Relaxed structures from a DFT study of one H2O molecule in amorphous SiO2

They can include metastable forms, forms that only their symmetry keeps from distorting, and reference structures, such as a clean host or a free molecule. Many lattices were held, and may come from another functional. Learned potentials proposed many of the starting structures, and made any amorphous part.

A cell of the film (72 O and 36 Si atoms), relaxed in r2SCAN+rVV10:
108
Lattice="11.4081 0.2231 0.1478 0.2229 12.0445 -0.0939 0.1478 -0.094 12.0392" pbc="T T T"
O 3.11 10.217 0.081
Si 1.758 9.33 0.189
O 10.662 7.311 0.35
Si 6.137 0.236 0.406
O 7.453 11.121 0.433
O 2.193 7.842 0.597
O 2.991 0.731 0.718
Si 7.952 9.616 0.716
O 9.568 9.742 0.664
O 8.21 3.865 0.784
Si 1.98 6.351 1.175
O 0.736 9.849 1.327
O 10.713 1.429 1.46
O 5.394 0.472 1.817
Si 10.569 6.992 1.935
Si 10.603 9.875 1.922
Si 3.815 0.741 2.111
Si 8.231 4.774 2.124
O 0.628 6.141 2.073
O 3.141 5.911 2.187
O 9.354 5.952 2.168
O 7.617 9.122 2.224
O 6.738 5.404 2.253
O 10.439 8.431 2.697
O 10.28 11.21 2.782
Si 10.14 0.794 2.857
O 3.789 2.095 3.003
O 3.624 11.524 2.958
O 8.585 1.275 3.054
O 5.728 7.644 3.236
O 8.537 3.827 3.396
Si 6.05 6.082 3.55
Si 6.7 8.909 3.538
O 5.895 10.273 3.735
Si 3.165 5.829 3.794
Si 7.883 2.452 3.939
O 6.267 2.612 3.882
O 11.129 1.332 4.033
O 4.698 5.404 4.092
Si 4.665 11.192 4.175
Si 4.79 2.1 4.316
O 2.757 7.295 4.381
O 2.255 4.686 4.494
O 4.981 0.57 4.832
O 7.11 5.953 4.762
O 7.494 8.528 4.92
O 0.319 7.199 5.327
O 3.842 10.415 5.293
Si 0.406 1.15 5.368
O 8.27 2.158 5.468
O 4.008 2.93 5.458
O 1.544 11.879 5.481
O 1.354 2.464 5.573
Si 1.827 7.718 5.638
Si 2.528 3.586 5.667
Si 7.633 7.118 5.747
O 1.675 9.292 5.933
O 9.183 6.791 6.004
Si 2.462 10.685 6.068
O 10.006 3.87 6.52
O 10.561 1.353 6.577
Si 10.613 7.182 6.604
Si 9.313 2.4 6.651
O 2.435 7.033 6.962
O 2.57 4.381 7.095
O 6.765 7.048 7.118
O 11.176 5.964 7.537
O 10.41 8.545 7.469
O 2.946 11.078 7.562
Si 2.939 5.789 7.849
Si 10.526 4.545 7.906
O 8.439 2.441 8.035
O 4.531 5.954 8.063
O 6.73 4.581 8.152
Si 6.116 6.087 8.268
O 1.819 1.395 8.517
O 11.455 3.477 8.668
Si 7.949 3.779 8.85
O 9.221 4.801 8.836
Si 2.253 11.877 8.762
Si 9.934 8.647 9.001
O 0.8 11.226 8.969
O 8.38 8.272 9.194
O 2.216 5.924 9.295
Si 1.067 2.452 9.481
O 10.164 10.084 9.661
O 6.447 6.706 9.761
O 10.822 7.579 9.82
O 2.125 3.497 10.09
O 3.098 11.804 10.117
O 7.521 3.41 10.349
Si 11.496 10.679 10.332
Si 7.727 7.444 10.433
Si 1.654 4.986 10.481
O 0.445 1.746 10.804
O 11.419 5.274 10.757
O 1.108 9.355 10.811
O 8.815 6.345 10.987
Si 10.433 6.545 10.979
O 5.366 11.649 11.321
O 9.358 1.842 11.37
Si 3.763 11.548 11.535
O 11.081 11.708 11.489
Si 8.021 2.668 11.687
O 7.467 8.479 11.669
Si 10.75 1.236 11.879
O 2.241 5.302 11.932
O 6.895 1.578 12.06

A cell of the film with one added H2O (2 H, 73 O and 36 Si atoms), relaxed in r2SCAN+rVV10:
111
Lattice="11.881 -0.0598 -0.2969 -0.0683 11.3876 -0.4657 -0.3172 -0.477 11.2424" pbc="T T T"
O 8.542 9.489 -0.271
H 5.478 9.825 -0.321
O 4.043 1.261 -0.15
Si 2.652 0.456 -0.067
O 5.245 3.543 -0.134
Si 10.965 4.683 -0.095
Si 7.243 6.035 -0.065
Si 0.95 2.687 0.198
O 2.074 3.843 0.585
O 8.185 7.128 0.631
O 5.649 9.965 0.622
O 8.554 0.619 0.933
O 9.837 4.152 0.946
Si 8.806 8.556 1.013
O 11.534 10.741 1.017
O 0.17 5.501 1.145
H 4.855 9.665 1.09
O 6.742 5.117 1.16
Si 5.896 3.75 1.327
O 10.398 8.37 1.308
O 2.234 0.149 1.465
O 0.4 2.03 1.586
Si 1.684 5.103 1.559
O 2.568 6.462 1.569
O 6.702 2.408 1.744
O 1.144 8.669 1.661
Si 11.619 9.298 1.774
Si 0.803 0.574 2.142
Si 7.844 1.334 2.183
O 8.239 9.204 2.37
Si 9.728 3.689 2.513
O 4.834 4.111 2.497
Si 2.19 7.766 2.489
O 9.066 2.231 2.775
O 3.52 8.601 2.879
O 1.684 4.607 3.081
O 7.233 0.202 3.194
O 8.758 4.807 3.155
O 11.131 3.657 3.317
Si 7.246 10.051 3.308
O 5.908 9.128 3.447
O 11.663 9.634 3.386
O 0.885 0.668 3.74
O 4.76 6.518 3.699
Si 4.989 4.918 3.9
O 1.465 7.402 3.886
Si 4.715 8.142 3.898
Si 0.632 4.224 4.243
Si 0.377 11.005 4.432
O 6.483 4.849 4.496
Si 8.077 4.827 4.606
O 7.816 10.155 4.818
O 3.993 4.136 4.906
O 1.468 3.139 5.086
O 0.354 5.502 5.209
O 1.741 10.838 5.318
O 8.44 3.49 5.412
O 8.727 6.077 5.399
Si 1.172 6.884 5.38
O 4.458 8.345 5.499
O 11.211 0.18 5.603
Si 2.945 3.256 5.761
O 3.386 1.7 6.032
O 2.59 6.609 6.126
Si 7.881 10.957 6.206
O 0.311 7.937 6.259
O 8.385 1.088 6.379
O 10.541 2.547 6.613
Si 8.912 2.575 6.627
Si 3.735 7.574 6.74
Si 2.387 0.635 6.755
Si 11.424 1.221 6.851
Si 9.27 6.163 6.913
O 6.426 11.003 6.933
O 2.789 4.039 7.149
O 9.836 7.644 7.163
O 8.955 10.26 7.192
O 1.131 1.521 7.302
O 10.519 5.158 7.284
Si 11.411 7.992 7.383
O 4.8 6.805 7.695
O 2.926 8.638 7.653
O 8.03 5.802 7.877
O 3.096 -0.091 7.997
O 8.243 3.147 8
O 11.408 9.493 7.963
O 10.883 0.619 8.237
Si 10.209 10.577 8.168
O 5.857 4.468 8.346
Si 3.269 9.983 8.438
Si 7.48 4.447 8.577
Si 11.503 5.369 8.58
Si 2.511 4.103 8.719
O 0.143 6.974 8.744
O 4.842 10.032 8.817
Si 5.999 -0.196 8.926
Si 4.955 5.723 8.909
O 0.934 4.463 8.969
O 5.375 1.292 9.155
O 3.052 2.695 9.331
O 3.454 5.276 9.332
O 9.734 10.679 9.701
O 2.38 10.041 9.794
O 7.224 -0.463 9.908
O 10.495 5.193 9.866
Si 4.267 1.976 10.131
O 7.743 4.569 10.169
O 5.743 6.245 10.251
O 11.259 2.862 10.454
Si 8.319 10.536 10.469
O 1.207 0.99 10.564

A cell of the film with one added H2O (2 H, 73 O and 36 Si atoms), relaxed in r2SCAN+rVV10:
111
Lattice="11.881 -0.0598 -0.2969 -0.0683 11.3876 -0.4657 -0.3172 -0.477 11.2424" pbc="T T T"
O 8.475 9.51 -0.251
Si 2.644 0.468 -0.084
O 5.246 3.545 -0.125
Si 10.958 4.7 -0.081
Si 7.252 6.049 -0.054
Si 0.954 2.715 0.204
O 2.072 3.877 0.585
O 8.186 7.145 0.651
O 8.594 0.656 0.895
O 9.828 4.162 0.956
Si 8.823 8.572 1.018
O 11.534 10.771 1.007
O 6.743 5.123 1.162
O 0.158 5.518 1.164
Si 5.911 3.749 1.329
O 10.422 8.389 1.251
O 2.235 0.17 1.452
O 0.411 2.058 1.595
Si 1.679 5.133 1.567
O 2.558 6.491 1.57
O 6.729 2.407 1.724
O 1.164 8.713 1.658
Si 11.627 9.323 1.754
Si 0.809 0.595 2.138
Si 7.87 1.33 2.162
O 8.309 9.253 2.377
Si 9.716 3.693 2.521
O 4.859 4.079 2.516
Si 2.197 7.8 2.494
O 9.081 2.22 2.786
O 3.511 8.623 2.93
O 7.222 0.16 3.102
O 1.681 4.619 3.086
O 8.716 4.788 3.157
O 11.116 3.69 3.329
O 6.02 8.929 3.328
Si 7.224 10.031 3.3
O 11.637 9.654 3.37
O 0.892 0.678 3.738
O 4.696 6.494 3.679
Si 4.974 4.916 3.906
O 1.424 7.416 3.863
Si 4.738 8.125 3.877
Si 0.622 4.249 4.247
Si 0.356 11.017 4.423
O 6.461 4.888 4.529
O 4.975 11.112 4.519
Si 8.056 4.832 4.617
H 4.659 0.595 4.815
O 7.781 10.16 4.812
O 3.983 4.118 4.907
O 1.442 3.153 5.094
O 0.366 5.52 5.224
O 1.706 10.842 5.327
O 8.402 3.488 5.421
O 8.747 6.067 5.397
Si 1.187 6.905 5.367
O 4.559 8.322 5.495
O 11.189 0.202 5.588
Si 2.913 3.28 5.771
H 5.298 -0.257 5.923
O 3.351 1.719 6.035
O 2.622 6.641 6.083
Si 7.883 10.957 6.197
O 0.331 7.949 6.259
O 8.378 1.09 6.382
Si 8.896 2.582 6.634
O 10.524 2.56 6.613
Si 3.777 7.586 6.718
Si 2.359 0.635 6.757
Si 11.403 1.231 6.847
Si 9.282 6.162 6.914
O 6.421 11.016 6.932
O 2.771 4.066 7.157
O 9.849 7.644 7.156
O 8.948 10.249 7.179
O 1.11 1.525 7.312
O 10.527 5.16 7.299
Si 11.424 7.995 7.375
O 2.958 8.657 7.618
O 4.808 6.806 7.701
O 8.036 5.804 7.873
O 11.42 9.503 7.936
O 3.108 -0.077 7.98
O 8.235 3.148 8.012
O 10.853 0.622 8.229
Si 10.208 10.566 8.15
O 5.86 4.476 8.364
Si 3.277 9.993 8.427
Si 7.483 4.457 8.586
Si 11.506 5.382 8.595
Si 2.512 4.121 8.733
O 0.15 6.985 8.748
O 4.844 10.057 8.812
Si 5.999 -0.181 8.937
Si 4.96 5.737 8.922
O 0.937 4.476 8.992
O 5.384 1.312 9.152
O 3.059 2.707 9.328
O 3.46 5.288 9.346
O 9.746 10.624 9.689
O 2.358 10.063 9.762
O 7.248 -0.433 9.887
O 10.497 5.214 9.88
Si 4.27 1.986 10.13
O 7.757 4.589 10.177
O 5.753 6.257 10.262
O 11.254 2.881 10.465
Si 8.328 10.54 10.455
O 1.209 1.023 10.561
O 3.73 0.782 11.079

A cell of the film with one added H2O (2 H, 73 O and 36 Si atoms), relaxed in r2SCAN+rVV10:
111
Lattice="11.881 -0.0598 -0.2969 -0.0683 11.3876 -0.4657 -0.3172 -0.477 11.2424" pbc="T T T"
O 8.435 9.529 -0.233
Si 2.641 0.463 -0.083
O 5.229 3.552 -0.128
Si 10.953 4.698 -0.084
Si 7.25 6.04 -0.069
Si 0.953 2.716 0.2
O 2.071 3.879 0.576
O 8.203 7.133 0.618
O 8.628 0.688 0.857
O 9.823 4.16 0.952
Si 8.818 8.565 1.004
O 11.538 10.784 0.998
O 6.74 5.124 1.154
O 0.153 5.514 1.164
O 10.422 8.404 1.222
Si 5.911 3.746 1.319
O 2.247 0.175 1.463
O 0.42 2.067 1.599
Si 1.676 5.132 1.561
O 2.55 6.495 1.563
O 6.735 2.402 1.699
O 1.16 8.721 1.651
Si 11.623 9.333 1.741
Si 0.814 0.602 2.138
Si 7.883 1.328 2.13
O 8.308 9.194 2.39
Si 9.714 3.692 2.517
O 4.865 4.068 2.515
Si 2.181 7.797 2.49
O 9.077 2.221 2.783
O 3.489 8.632 2.937
O 7.248 0.13 3.039
O 1.684 4.616 3.079
O 8.717 4.792 3.15
O 11.116 3.687 3.323
O 5.984 8.946 3.293
Si 7.221 10.015 3.267
H 4.108 11.125 3.322
O 11.632 9.661 3.358
O 0.91 0.672 3.737
O 4.673 6.49 3.657
Si 4.97 4.914 3.899
O 1.405 7.406 3.854
Si 4.728 8.117 3.869
Si 0.626 4.238 4.239
Si 0.349 11.02 4.421
O 4.783 -0.173 4.537
O 6.458 4.921 4.519
Si 8.051 4.843 4.607
O 7.725 10.169 4.787
O 3.99 4.11 4.91
H 4.514 0.64 4.992
O 1.453 3.138 5.077
O 0.374 5.502 5.225
O 1.693 10.848 5.337
O 8.377 3.495 5.409
O 8.752 6.071 5.389
Si 1.181 6.895 5.361
O 4.56 8.316 5.483
O 11.176 0.211 5.571
Si 2.915 3.276 5.772
O 3.346 1.712 6.061
O 2.62 6.647 6.073
O 0.315 7.933 6.249
Si 7.829 10.965 6.172
O 8.357 1.089 6.341
Si 8.869 2.576 6.612
O 10.498 2.566 6.593
Si 3.773 7.595 6.712
Si 2.333 0.639 6.78
Si 11.375 1.238 6.834
Si 9.273 6.161 6.911
O 8.918 10.25 7.135
O 2.755 4.068 7.152
O 9.832 7.644 7.161
O 1.081 1.539 7.308
O 10.521 5.164 7.299
O 6.461 -0.351 7.385
Si 11.409 7.996 7.364
O 2.946 8.666 7.604
O 4.8 6.818 7.7
O 8.023 5.793 7.86
O 11.404 9.515 7.891
O 3.055 -0.067 8.017
O 8.211 3.135 7.995
Si 10.174 10.56 8.111
O 10.816 0.625 8.211
O 5.843 4.477 8.351
Si 3.263 9.992 8.433
Si 7.466 4.446 8.571
Si 11.497 5.392 8.596
Si 2.501 4.128 8.73
O 0.136 6.997 8.748
O 4.828 10.064 8.807
Si 5.979 -0.172 8.915
Si 4.952 5.742 8.915
O 0.929 4.488 8.992
O 5.364 1.322 9.145
O 3.04 2.714 9.329
O 3.451 5.295 9.339
O 9.72 10.583 9.652
O 2.354 10.047 9.779
O 7.22 -0.425 9.883
O 10.489 5.217 9.882
Si 4.256 1.992 10.126
O 7.743 4.572 10.161
O 5.75 6.255 10.254
Si 8.31 10.544 10.435
O 11.252 2.879 10.462
O 1.198 1.011 10.567
O 3.72 0.786 11.078

A cell of the film with one added H2O (2 H, 73 O and 36 Si atoms), relaxed in r2SCAN+rVV10:
111
Lattice="11.881 -0.0598 -0.2969 -0.0683 11.3876 -0.4657 -0.3172 -0.477 11.2424" pbc="T T T"
H 3.542 7.412 -0.174
O 8.447 9.509 -0.249
O 5.197 3.534 -0.128
Si 10.92 4.721 -0.091
Si 7.231 6.017 -0.082
Si 0.905 2.731 0.188
O 2.029 3.883 0.581
O 8.183 7.111 0.603
O 8.528 0.653 0.884
O 9.796 4.177 0.946
Si 8.777 8.546 0.999
O 11.476 10.771 0.997
O 6.726 5.104 1.145
O 0.122 5.532 1.161
Si 5.865 3.75 1.322
O 10.37 8.393 1.278
O 2.168 0.166 1.416
O 0.353 2.063 1.569
Si 1.635 5.13 1.57
O 2.523 6.49 1.568
O 1.111 8.707 1.628
O 6.669 2.405 1.74
Si 11.583 9.329 1.75
Si 0.753 0.601 2.114
Si 7.826 1.34 2.154
O 8.191 9.163 2.364
Si 9.691 3.7 2.509
O 4.817 4.122 2.501
Si 2.132 7.8 2.489
O 9.042 2.231 2.762
O 3.42 8.627 2.978
O 7.201 0.168 3.116
O 1.645 4.625 3.086
O 8.707 4.807 3.148
O 11.092 3.673 3.317
Si 7.209 10.037 3.292
O 5.856 9.14 3.397
O 11.625 9.661 3.362
O 0.843 0.694 3.712
O 4.726 6.538 3.665
O 1.326 7.391 3.832
Si 4.959 4.945 3.897
Si 4.675 8.159 3.898
Si 0.593 4.235 4.248
Si 0.344 11.031 4.408
O 6.448 4.889 4.511
Si 8.042 4.84 4.606
O 7.772 10.162 4.797
O 3.958 4.167 4.9
O 1.436 3.148 5.08
O 0.318 5.5 5.228
Si 1.122 6.897 5.349
O 1.711 10.866 5.285
O 8.397 3.492 5.397
O 8.722 6.077 5.393
O 4.495 8.345 5.51
O 11.178 0.195 5.585
Si 2.912 3.282 5.755
O 3.356 1.729 6.022
O 2.568 6.651 6.047
O 0.27 7.945 6.242
Si 7.841 10.962 6.188
O 8.353 1.088 6.349
Si 8.874 2.575 6.609
O 10.503 2.553 6.602
Si 2.358 0.654 6.733
Si 3.708 7.589 6.721
Si 11.389 1.229 6.84
Si 9.248 6.162 6.914
O 6.389 11.013 6.91
O 2.748 4.07 7.143
O 9.809 7.643 7.173
O 8.922 10.259 7.162
O 1.096 1.529 7.291
O 10.497 5.162 7.294
Si 11.385 7.998 7.37
O 2.875 8.656 7.606
O 4.74 6.796 7.689
O 7.998 5.796 7.862
O 11.381 9.502 7.939
O 3.081 -0.079 7.955
O 8.199 3.14 7.981
Si 10.173 10.574 8.143
O 10.84 0.622 8.224
O 5.819 4.478 8.338
Si 3.229 9.991 8.407
Si 7.44 4.442 8.559
Si 11.481 5.385 8.584
Si 2.482 4.102 8.717
O 0.132 6.989 8.735
O 4.792 10.048 8.787
Si 5.953 -0.197 8.904
Si 4.918 5.736 8.912
O 0.909 4.474 8.98
O 5.355 1.303 9.148
O 3.023 2.688 9.311
O 3.431 5.255 9.357
O 2.258 10.099 9.706
O 9.696 10.637 9.678
O 7.191 -0.463 9.873
O 10.473 5.242 9.874
Si 4.236 1.972 10.117
O 7.727 4.552 10.15
O 5.728 6.227 10.251
O 11.212 2.905 10.447
Si 8.275 10.537 10.441
O 1.163 1.051 10.539
H 2.416 8.174 10.652
O 3.32 7.859 10.799
Si 2.27 0.006 11.129
O 3.686 0.77 11.064

A cell of the film with one added H2O (2 H, 73 O and 36 Si atoms), relaxed in r2SCAN+rVV10:
111
Lattice="11.881 -0.0598 -0.2969 -0.0683 11.3876 -0.4657 -0.3172 -0.477 11.2424" pbc="T T T"
O 8.637 9.53 -0.156
Si 2.682 0.457 -0.08
O 4.094 1.231 -0.144
O 5.306 3.516 -0.123
Si 11.04 4.706 -0.118
Si 7.333 6.022 -0.099
Si 0.999 2.702 0.175
O 2.125 3.852 0.571
O 8.306 7.106 0.566
O 8.578 0.699 0.844
O 9.918 4.169 0.926
O 6.829 5.114 1.132
O 0.239 5.529 1.128
Si 8.862 8.524 1.075
O 11.524 10.772 1.07
Si 5.958 3.768 1.328
O 2.23 0.146 1.438
O 0.422 2.043 1.55
Si 1.751 5.113 1.551
O 2.628 6.476 1.557
O 10.396 8.349 1.563
O 1.189 8.681 1.649
O 6.753 2.433 1.789
Si 11.664 9.307 1.782
Si 0.818 0.595 2.138
Si 7.915 1.354 2.151
O 8.112 9.087 2.376
Si 9.812 3.686 2.49
O 4.894 4.174 2.482
Si 2.216 7.768 2.486
O 9.151 2.224 2.745
O 3.497 8.613 2.96
O 7.305 0.175 3.115
O 1.744 4.601 3.067
O 8.836 4.8 3.131
O 11.209 3.637 3.302
Si 7.253 10.055 3.318
O 5.856 9.247 3.489
O 0.953 0.726 3.73
O 4.844 6.569 3.712
O -0.076 9.719 3.69
O 1.436 7.334 3.828
Si 5.063 4.966 3.893
Si 4.724 8.189 3.936
Si 0.704 4.212 4.239
Si 0.483 11.042 4.421
O 6.563 4.869 4.471
Si 8.156 4.827 4.581
O 7.877 10.164 4.799
O 4.076 4.173 4.899
O 1.566 3.15 5.086
O 0.395 5.469 5.221
Si 1.188 6.871 5.342
O 1.851 10.891 5.3
O 8.509 3.483 5.383
O 8.813 6.072 5.374
O 4.5 8.361 5.543
O 11.307 0.195 5.594
Si 3.04 3.286 5.762
O 3.488 1.737 6.059
O 2.613 6.629 6.086
O 0.318 7.95 6.176
Si 7.946 10.951 6.197
O 8.445 1.08 6.353
O 10.598 2.538 6.616
Si 8.971 2.567 6.603
Si 2.473 0.673 6.762
Si 11.504 1.226 6.848
Si 3.746 7.575 6.751
Si 9.322 6.141 6.9
O 6.496 10.988 6.927
O 2.892 4.073 7.151
O 9.894 7.613 7.181
O 9.037 10.251 7.159
O 1.207 1.557 7.299
O 10.551 5.112 7.272
Si 11.471 7.975 7.326
O 4.796 6.792 7.71
O 2.916 8.635 7.653
O 8.06 5.783 7.834
O 11.49 9.479 7.907
O 3.144 -0.077 8.009
O 8.278 3.132 7.966
Si 10.286 10.56 8.143
O 10.972 0.601 8.227
O 5.893 4.459 8.341
Si 3.298 9.977 8.429
Si 7.518 4.43 8.544
O 0.287 6.907 8.591
Si 2.594 4.075 8.72
Si -0.288 5.39 8.809
O 4.87 9.999 8.778
Si 6.059 -0.259 8.924
O 1.004 4.405 8.939
Si 4.996 5.715 8.918
O 5.472 1.243 9.196
O 3.149 2.663 9.31
O 3.509 5.248 9.377
O 7.214 10.79 9.419
O 9.799 10.684 9.671
O 10.619 5.246 9.848
O 2.387 10.042 9.777
Si 4.345 1.94 10.138
O 7.821 4.552 10.13
O 5.82 6.235 10.239
O 11.319 2.888 10.418
O 11.137 8.23 10.419
H 0.121 8.569 10.384
O 1.266 1.015 10.537
Si 8.399 10.526 10.459
H 11.233 7.278 10.565
